Relaxed crystal structures

Sc3SbTe2 (R-3m), relaxed in PBEsol:
{"group": "R-3m", "cell": {"a": 4.091, "c": 30.525}, "sites": [["Sb", "3a", 0, 0, 0], ["Sc", "3b", 0, 0, 0.5], ["Sc", "6c", 0, 0, 0.3858], ["Te", "6c", 0, 0, 0.2229]]}
